Relaxed point defects in Mg3N2 (Ia-3)

Each is one defect in a periodic cell, named by the atoms that it adds and removes. Nearby atoms may have rearranged, and its site needn't be the most stable one. Unless it was free, the lattice is the bulk crystal's, which may come from another functional.

Cr in place of one Mg atom (CrMg47N32, charge +3, atomic moments summing to 0.9 μB), loosely relaxed in HSE06:
80
Lattice="0 0 -9.9319 0 9.9319 0 9.9319 0 0" pbc="T T T"
Mg 3.599 1.335 -8.959
Mg 1.388 6.282 -8.967
Mg 8.559 8.625 -8.99
Mg 6.327 3.661 -8.946
Mg 6.297 0.971 -8.561
Mg 8.975 1.391 -8.618
Mg 0.977 3.584 -8.608
Mg 8.611 5.945 -8.57
Mg 5.938 6.358 -8.626
Mg 4.001 8.564 -8.618
Mg 1.32 8.967 -8.553
Mg 3.652 4.008 -8.548
N 4.967 2.479 -7.75
N 0.009 7.46 -7.769
N 7.139 4.982 -7.461
N 2.778 0.027 -7.427
N 7.791 0.002 -7.427
N 2.168 4.949 -7.44
N 0.008 2.475 -7.126
N 4.962 7.465 -7.143
Mg 1.31 1.008 -6.398
Mg 8.597 4.024 -6.368
Mg 3.65 5.934 -6.351
Mg 4.078 1.305 -6.325
Mg 5.931 3.601 -6.278
Mg 0.973 6.344 -6.293
Mg 8.874 8.461 -6.341
Mg 6.266 8.972 -6.344
Mg 8.519 1.365 -5.952
Mg 1.317 3.684 -5.92
Mg 6.333 6.287 -5.946
Mg 3.578 8.602 -5.94
N 4.954 0.013 -4.961
N 7.443 2.8 -4.976
N 4.944 4.958 -4.965
N 9.919 4.977 -4.975
N 2.471 7.144 -4.973
N 7.467 7.782 -4.962
N 0.109 0.209 -4.734
N 2.278 2.124 -4.744
Mg 6.371 1.325 -3.995
Mg 8.555 6.272 -4.012
Mg 1.383 8.538 -3.993
Mg 3.583 3.686 -3.937
Mg 8.956 3.58 -3.723
Mg 3.986 6.354 -3.659
Mg 5.929 8.565 -3.656
Mg 3.74 0.981 -3.57
Cr 1.066 1.273 -3.635
Mg 6.279 3.994 -3.599
Mg 1.309 5.916 -3.595
Mg 8.585 8.934 -3.523
N 4.959 2.488 -2.798
N 0.003 7.466 -2.808
N 2.094 0.103 -2.595
N 7.136 0.011 -2.485
N 0.2 2.282 -2.47
N 7.785 4.935 -2.489
N 2.785 4.977 -2.479
N 4.95 7.473 -2.193
Mg 8.594 0.929 -1.37
Mg 1.368 4.031 -1.356
Mg 6.275 5.946 -1.392
Mg 3.668 8.95 -1.364
Mg 5.934 1.388 -1.322
Mg 4.015 3.596 -1.303
Mg 8.962 6.348 -1.335
Mg 0.913 8.521 -1.287
Mg 3.592 6.29 -0.98
Mg 6.339 8.623 -0.98
Mg 1.414 1.301 -0.908
Mg 8.447 3.744 -0.907
N 0.014 0.03 -0.024
N 4.953 0.019 -0.01
N 7.477 2.185 -0.02
N 2.473 2.789 -0.01
N 0.002 4.936 -0.032
N 4.966 4.972 -0.004
N 7.461 7.15 -0.027
N 2.468 7.794 -0.035

Cr in place of one Mg atom (CrMg47N32, charge +2, atomic moments summing to 1.8 μB), relaxed in HSE06:
80
Lattice="0 0 -9.9319 0 9.9319 0 9.9319 0 0" pbc="T T T"
Mg 3.59 1.327 -8.962
Mg 6.341 3.658 -8.96
Mg 1.387 6.279 -8.97
Mg 8.553 8.62 -8.967
Mg 6.291 0.969 -8.555
Mg 8.971 1.389 -8.618
Mg 0.975 3.582 -8.615
Mg 3.653 4.005 -8.552
Mg 8.614 5.937 -8.565
Mg 5.938 6.355 -8.625
Mg 4.001 8.561 -8.622
Mg 1.317 8.966 -8.554
N 4.96 2.478 -7.753
N 0.008 7.459 -7.76
N 7.137 4.975 -7.46
N 2.781 0.02 -7.434
N 7.786 0.01 -7.427
N 2.169 4.951 -7.444
N 0.008 2.481 -7.133
N 4.964 7.461 -7.143
Mg 1.3 0.991 -6.388
Mg 8.604 4.016 -6.369
Mg 3.651 5.933 -6.353
Mg 4.035 1.335 -6.3
Mg 5.932 3.593 -6.283
Mg 0.97 6.341 -6.29
Mg 8.932 8.523 -6.296
Mg 6.278 8.97 -6.348
Mg 8.536 1.357 -5.94
Mg 1.335 3.67 -5.924
Mg 6.344 6.287 -5.944
Mg 3.581 8.606 -5.94
N 4.959 0.01 -4.965
N 7.444 2.801 -4.976
N 4.95 4.957 -4.969
N 9.924 4.972 -4.975
N 2.474 7.14 -4.973
N 7.468 7.781 -4.964
N 0.066 0.14 -4.804
N 2.335 2.124 -4.805
Mg 6.368 1.32 -3.998
Mg 3.582 3.67 -3.954
Mg 8.554 6.274 -4.01
Mg 1.379 8.556 -3.997
Mg 8.962 3.579 -3.71
Mg 3.991 6.35 -3.661
Mg 5.932 8.556 -3.657
Mg 3.723 0.971 -3.571
Cr 1.045 1.306 -3.641
Mg 6.28 3.994 -3.596
Mg 1.311 5.919 -3.592
Mg 8.601 8.945 -3.536
N 4.964 2.483 -2.798
N 0.003 7.453 -2.802
N 2.106 0.078 -2.57
N 7.133 0.002 -2.484
N 7.779 4.942 -2.491
N 2.791 4.97 -2.484
N 0.129 2.337 -2.389
N 4.952 7.465 -2.187
Mg 8.606 0.929 -1.378
Mg 1.355 4.012 -1.375
Mg 6.279 5.938 -1.391
Mg 3.651 8.959 -1.381
Mg 5.937 1.385 -1.322
Mg 4.011 3.59 -1.307
Mg 8.963 6.343 -1.33
Mg 0.923 8.53 -1.297
Mg 8.495 3.695 -0.952
Mg 3.589 6.286 -0.977
Mg 6.34 8.618 -0.975
Mg 1.395 1.303 -0.924
N 0.006 0.015 -0.011
N 4.954 0.014 -0.012
N 7.473 2.177 -0.02
N 2.475 2.789 -0.01
N 0.003 4.937 -0.031
N 4.966 4.969 -0.005
N 7.46 7.144 -0.019
N 2.47 7.786 -0.03

Cr in place of one Mg atom (CrMg47N32, charge +1, atomic moments summing to 2.6 μB), loosely relaxed in HSE06:
80
Lattice="0 0 -9.9319 0 9.9319 0 9.9319 0 0" pbc="T T T"
N 9.928 0.004 -9.925
N 2.484 2.795 -9.928
Mg 3.592 1.321 -8.963
Mg 6.344 3.655 -8.964
Mg 1.382 6.281 -8.966
Mg 8.55 8.615 -8.955
Mg 6.286 0.972 -8.556
Mg 8.958 1.385 -8.616
Mg 0.974 3.588 -8.616
Mg 8.618 5.938 -8.564
Mg 5.942 6.35 -8.625
Mg 3.998 8.557 -8.63
Mg 1.316 8.955 -8.556
Mg 3.657 4.001 -8.55
N 4.963 2.478 -7.752
N 0.004 7.45 -7.753
N 2.791 0.004 -7.455
N 7.144 4.97 -7.457
N 7.768 0.006 -7.436
N 2.176 4.958 -7.446
N 4.966 7.455 -7.151
N 0.002 2.487 -7.144
Mg 1.31 0.974 -6.388
Mg 8.611 4.004 -6.358
Mg 4.001 1.358 -6.288
Mg 5.94 3.587 -6.284
Mg 3.654 5.938 -6.35
Mg 0.973 6.339 -6.284
Mg 8.97 8.559 -6.28
Mg 6.285 8.963 -6.347
Mg 8.551 1.337 -5.944
Mg 1.358 3.653 -5.936
Mg 6.348 6.285 -5.946
Mg 3.586 8.61 -5.949
N 4.958 0.002 -4.968
N 7.452 2.789 -4.968
N 0.002 4.963 -4.968
N 4.957 4.956 -4.971
N 2.479 7.148 -4.968
N 7.467 7.771 -4.967
N 0.058 0.071 -4.918
N 2.402 2.117 -4.916
Mg 6.35 1.314 -4.001
Mg 3.575 3.651 -3.98
Mg 8.557 6.279 -4.005
Mg 1.383 8.6 -3.999
Mg 8.955 3.593 -3.677
Mg 3.992 6.342 -3.661
Mg 5.938 8.554 -3.661
Mg 3.675 0.969 -3.586
Cr 0.994 1.363 -3.629
Mg 6.276 3.989 -3.592
Mg 1.313 5.937 -3.588
Mg 8.62 8.964 -3.57
N 4.957 2.477 -2.797
N 9.931 7.458 -2.798
N 7.143 0.001 -2.489
N 2.111 0.074 -2.507
N 2.785 4.962 -2.489
N 7.767 4.953 -2.485
N 0.068 2.413 -2.25
N 4.956 7.462 -2.189
Mg 8.61 0.941 -1.367
Mg 1.339 4.001 -1.371
Mg 6.278 5.937 -1.387
Mg 3.64 8.97 -1.384
Mg 5.938 1.382 -1.323
Mg 4.002 3.587 -1.312
Mg 8.965 6.343 -1.321
Mg 0.936 8.55 -1.304
Mg 8.547 3.658 -0.971
Mg 3.589 6.284 -0.982
Mg 6.34 8.62 -0.977
Mg 1.379 1.315 -0.913
N 4.959 0.01 -0.014
N 7.459 2.18 -0.015
N 0.005 4.952 -0.017
N 4.965 4.968 -0.005
N 7.454 7.145 -0.016
N 2.474 7.768 -0.028

Cr in place of one Mg atom (CrMg47N32, atomic moments summing to 3.2 μB), loosely relaxed in HSE06:
80
Lattice="0 0 -9.9319 0 9.9319 0 9.9319 0 0" pbc="T T T"
N 2.496 7.741 -9.928
Mg 3.589 1.308 -8.969
Mg 6.343 3.652 -8.964
Mg 1.385 6.277 -8.958
Mg 8.558 8.614 -8.96
Mg 6.283 0.97 -8.553
Mg 8.964 1.379 -8.618
Mg 0.973 3.58 -8.62
Mg 3.655 3.994 -8.55
Mg 8.62 5.939 -8.559
Mg 5.94 6.345 -8.619
Mg 4.001 8.553 -8.616
Mg 1.321 8.953 -8.56
N 4.963 2.48 -7.756
N 0.005 7.448 -7.755
N 2.793 0.001 -7.456
N 7.142 4.969 -7.457
N 7.759 0.001 -7.449
N 2.177 4.961 -7.449
N 9.93 2.489 -7.151
N 4.968 7.45 -7.145
Mg 1.315 0.97 -6.373
Mg 8.608 4.003 -6.358
Mg 3.997 1.37 -6.282
Mg 5.936 3.588 -6.283
Mg 3.65 5.937 -6.345
Mg 0.972 6.347 -6.279
Mg 8.966 8.559 -6.283
Mg 6.286 8.964 -6.344
Mg 8.564 1.33 -5.932
Mg 1.355 3.649 -5.929
Mg 6.345 6.283 -5.943
Mg 3.587 8.616 -5.942
N 0.023 0.013 -4.974
N 2.458 2.154 -4.97
N 7.439 2.791 -4.973
N 4.961 4.964 -4.969
N 9.925 4.98 -4.973
N 2.481 7.155 -4.965
N 7.455 7.763 -4.966
N 4.959 9.93 -4.969
Mg 6.329 1.315 -4.002
Mg 3.582 3.649 -3.993
Mg 8.552 6.282 -3.998
Mg 1.398 8.654 -3.98
Cr 0.866 1.492 -3.722
Mg 8.961 3.589 -3.676
Mg 3.991 6.347 -3.655
Mg 5.937 8.554 -3.656
Mg 3.617 0.963 -3.583
Mg 6.28 3.992 -3.591
Mg 1.312 5.959 -3.589
Mg 8.627 8.965 -3.582
N 4.957 2.479 -2.793
N 9.928 7.457 -2.789
N 7.146 0.002 -2.489
N 2.781 4.964 -2.489
N 7.759 4.966 -2.484
N 2.2 9.909 -2.459
N 0.009 2.476 -2.176
N 4.978 7.442 -2.179
Mg 8.618 0.955 -1.366
Mg 1.323 4 -1.368
Mg 6.281 5.933 -1.384
Mg 3.666 8.947 -1.376
Mg 5.936 1.374 -1.321
Mg 3.994 3.582 -1.316
Mg 8.966 6.35 -1.315
Mg 0.985 8.547 -1.312
Mg 1.399 1.299 -0.999
Mg 8.547 3.657 -0.976
Mg 3.592 6.273 -0.974
Mg 6.356 8.616 -0.973
N 7.45 2.179 -0.006
N 2.486 2.788 -0.002
N 0.003 4.963 -0.005
N 4.968 4.962 -0.004
N 7.451 7.14 -0.005
N 0.004 9.928 -0.001
N 4.976 9.926 0

Cr in place of one Mg atom (CrMg47N32, charge -1, atomic moments summing to 3.7 μB), relaxed in HSE06:
80
Lattice="0 0 -9.9319 0 9.9319 0 9.9319 0 0" pbc="T T T"
N 2.498 2.795 -9.928
N 0.002 4.986 -9.917
N 2.491 7.75 -9.926
N 0.005 9.929 -9.928
N 4.975 9.928 -9.931
Mg 3.589 1.311 -8.97
Mg 6.347 3.653 -8.969
Mg 1.384 6.284 -8.957
Mg 8.557 8.622 -8.968
Mg 6.287 0.975 -8.557
Mg 8.962 1.379 -8.625
Mg 0.974 3.588 -8.618
Mg 3.651 3.996 -8.551
Mg 8.62 5.94 -8.553
Mg 5.942 6.35 -8.621
Mg 3.999 8.555 -8.621
Mg 1.316 8.968 -8.549
N 4.974 2.489 -7.774
N 0.002 7.44 -7.769
N 2.807 0.001 -7.458
N 7.139 4.971 -7.454
N 7.748 9.928 -7.454
N 2.177 4.969 -7.448
N -0.001 2.49 -7.158
N 4.966 7.448 -7.149
Mg 1.343 0.979 -6.33
Mg 4.017 1.385 -6.293
Mg 5.927 3.588 -6.281
Mg 8.607 3.989 -6.349
Mg 3.65 5.936 -6.341
Mg 0.97 6.347 -6.282
Mg 8.955 8.531 -6.301
Mg 6.28 8.965 -6.345
Mg 8.598 1.315 -5.912
Mg 1.359 3.637 -5.912
Mg 6.346 6.286 -5.94
Mg 3.585 8.618 -5.942
N 0.041 9.835 -5.065
N 2.537 2.204 -5.029
N 7.423 2.785 -4.981
N 4.976 4.981 -4.965
N 9.921 4.985 -4.98
N 2.489 7.139 -4.966
N 7.443 7.758 -4.963
N 4.956 9.925 -4.97
Mg 6.311 1.315 -4.001
Mg 3.59 3.657 -4.006
Mg 8.549 6.278 -3.994
Mg 1.396 8.621 -3.994
Mg 9.001 3.548 -3.664
Mg 3.997 6.351 -3.652
Mg 5.936 8.556 -3.652
Mg 3.565 0.997 -3.61
Cr 0.712 1.337 -3.637
Mg 6.291 3.99 -3.593
Mg 1.311 5.938 -3.588
Mg 8.647 8.985 -3.593
N 4.956 2.486 -2.786
N 0 7.439 -2.786
N 2.795 4.976 -2.482
N 7.755 4.969 -2.484
N 2.197 9.895 -2.464
N 7.129 9.93 -2.49
N 4.98 7.438 -2.172
N 0.005 2.554 -2.077
Mg 8.642 0.979 -1.409
Mg 1.319 4.015 -1.363
Mg 6.285 5.932 -1.383
Mg 3.666 8.954 -1.383
Mg 5.938 1.375 -1.322
Mg 3.995 3.589 -1.316
Mg 8.966 6.345 -1.313
Mg 0.975 8.567 -1.323
Mg 1.393 1.327 -1.006
Mg 8.558 3.662 -0.963
Mg 3.591 6.283 -0.967
Mg 6.353 8.622 -0.975
N 7.441 2.18 -0.004
N 4.97 4.971 0
N 7.45 7.145 -0.005

Cr in place of one Mg atom (CrMg47N32, charge -2, atomic moments summing to 2.4 μB), loosely relaxed in HSE06:
80
Lattice="0 0 -9.9319 0 9.9319 0 9.9319 0 0" pbc="T T T"
N 0.012 0.017 -9.857
N 2.489 2.808 -9.928
N 0.002 4.964 -9.921
Mg 3.591 1.319 -8.973
Mg 6.354 3.644 -8.985
Mg 1.382 6.297 -8.985
Mg 8.557 8.622 -8.953
Mg 6.292 0.966 -8.574
Mg 8.969 1.388 -8.611
Mg 0.973 3.597 -8.609
Mg 3.657 4.004 -8.561
Mg 8.618 5.934 -8.562
Mg 5.937 6.352 -8.628
Mg 3.997 8.552 -8.633
Mg 1.318 8.978 -8.538
N 4.991 2.489 -7.791
N 9.93 7.436 -7.762
N 2.185 4.985 -7.466
N 7.143 4.969 -7.458
N 2.818 9.93 -7.454
N 7.747 0 -7.444
N 0.006 2.499 -7.129
N 4.973 7.449 -7.149
Mg 8.62 3.998 -6.352
Mg 1.375 1 -6.278
Mg 4.043 1.385 -6.316
Mg 5.938 3.59 -6.289
Mg 3.661 5.937 -6.347
Mg 0.976 6.343 -6.294
Mg 8.965 8.538 -6.275
Mg 6.284 8.969 -6.337
Mg 8.576 1.305 -5.939
Mg 1.401 3.659 -5.929
Mg 6.362 6.292 -5.933
Mg 3.589 8.618 -5.941
N 2.608 2.247 -5.093
N 7.462 2.778 -4.965
N 0.003 4.973 -4.99
N 4.999 4.988 -4.97
N 2.492 7.127 -4.974
N 7.451 7.771 -4.956
N 0.041 9.88 -5.033
N 4.952 9.925 -4.983
Mg 6.306 1.306 -4.003
Mg 3.612 3.671 -4.032
Mg 8.562 6.293 -4.004
Mg 1.376 8.578 -4.012
Mg 3.553 1.028 -3.657
Mg 8.998 3.613 -3.664
Mg 4.007 6.349 -3.658
Mg 5.921 8.56 -3.652
Mg 6.302 3.993 -3.593
Mg 1.323 5.909 -3.597
Mg 8.643 9.011 -3.518
Cr 0.624 1.118 -3.402
N 4.959 2.5 -2.804
N 0.016 7.382 -2.8
N 2.164 0.008 -2.509
N 2.809 4.969 -2.491
N 7.76 4.965 -2.481
N 7.037 9.921 -2.479
N 4.959 7.441 -2.176
N 0.022 2.542 -2.145
Mg 8.627 0.893 -1.409
Mg 1.332 4.025 -1.372
Mg 6.282 5.932 -1.382
Mg 3.632 8.979 -1.399
Mg 5.917 1.376 -1.327
Mg 4.005 3.593 -1.326
Mg 8.982 6.323 -1.316
Mg 0.889 8.616 -1.349
Mg 8.56 3.633 -0.964
Mg 3.586 6.293 -0.971
Mg 6.316 8.62 -0.966
Mg 1.378 1.327 -0.917
N 4.95 0.004 0.001
N 7.451 2.159 -0.013
N 4.971 4.969 -0.004
N 7.454 7.145 -0.013
N 2.472 7.778 -0.02
